Relaxed structures: In0.5Al0.3125Ga0.1875As/GaAs0.5Sb0.5 on InP(001)

Each layer is strained to the substrate's lattice, and an alloy is one quasirandom cell.

A superlattice of the two layers (Al9As38Ga29In10Sb10), relaxed in r2SCAN:
96
Lattice="8.3226 0 0 0 8.3226 0 0 0 35.1707" pbc="T T T"
Al 0.017 4.172 0.62
Al 4.16 0.068 0.733
Al 4.143 4.086 0.685
In 0 8.311 0.693
As 6.253 4.225 1.996
As 2.067 4.135 2.071
As 2.178 0.02 2.203
As 6.142 8.253 2.162
Ga 2.112 6.204 3.504
Ga 6.203 6.194 3.509
Al 2.095 2.113 3.556
In 6.225 2.125 3.602
As 0 6.232 4.834
As 4.154 6.128 4.947
As 0.122 2.08 4.997
As 4.034 2.192 5.076
In 0.041 4.208 6.513
Al 4.126 4.198 6.498
In 0.043 8.267 6.508
In 4.125 8.282 6.496
As 6.131 4.17 7.917
As 6.242 0.002 8.036
As 2.199 4.272 8.035
As 2.089 8.212 8.155
In 2.12 2.119 9.571
In 6.199 2.125 9.572
Ga 2.124 6.2 9.572
In 6.204 6.207 9.572
As 0.111 6.121 10.991
As 0.001 2.204 11.11
As 4.052 6.233 11.117
As 4.156 2.084 11.24
Al 0.04 4.202 12.535
Al 4.128 4.198 12.549
In 0.053 8.286 12.493
Al 4.116 8.282 12.533
As 6.246 4.285 13.856
As 6.155 8.201 13.892
As 2.084 4.166 13.989
As 2.177 0 14.063
In 6.21 2.08 15.318
Al 2.105 2.099 15.406
Ga 2.094 6.227 15.422
Ga 6.231 6.246 15.374
As 0.065 2.068 16.793
As 4.182 6.24 16.807
As 8.305 6.254 16.774
As 4.091 2.088 16.874
Ga 8.261 4.15 18.133
Ga 0.005 0.011 18.192
Ga 4.233 4.182 18.202
Ga 4.155 8.311 18.234
As 2.06 0.001 19.622
As 6.259 0.01 19.589
As 6.27 4.149 19.599
Sb 2.061 4.174 19.679
Ga 6.252 2.072 21.019
Ga 6.313 6.247 20.961
Ga 2.074 1.971 21.128
Ga 1.984 6.368 21.106
As 4.196 2.033 22.47
As 8.289 2.046 22.469
Sb 4.191 6.27 22.53
As 8.268 6.282 22.48
Ga 8.311 4.159 23.81
Ga 8.222 0.009 23.917
Ga 4.164 4.028 23.92
Ga 4.273 0.115 24.03
As 6.284 0.048 25.45
Sb 2.051 0.037 25.464
Sb 2.042 4.119 25.456
Sb 6.273 4.13 25.459
Ga 6.246 6.365 26.878
Ga 6.347 1.972 26.993
Ga 2.082 6.24 26.994
Ga 1.958 2.075 27.108
Sb 4.192 2.039 28.524
As 8.273 2.035 28.536
Sb 4.204 6.288 28.528
Sb 8.285 6.271 28.526
Ga 8.204 4.046 29.958
Ga 4.298 4.157 30.04
Ga 8.314 0.099 30.081
Ga 4.162 0.011 30.188
Sb 2.069 4.126 31.43
As 6.276 0.031 31.533
As 2.041 0.05 31.525
As 6.272 4.124 31.501
Ga 6.336 6.232 32.857
Ga 1.973 6.314 32.876
Ga 2.093 2.028 33.026
Ga 6.238 2.083 32.972
As 0 6.171 34.323
Sb 4.15 6.256 34.345
As 4.177 2.059 34.43
As 8.314 2.151 34.363
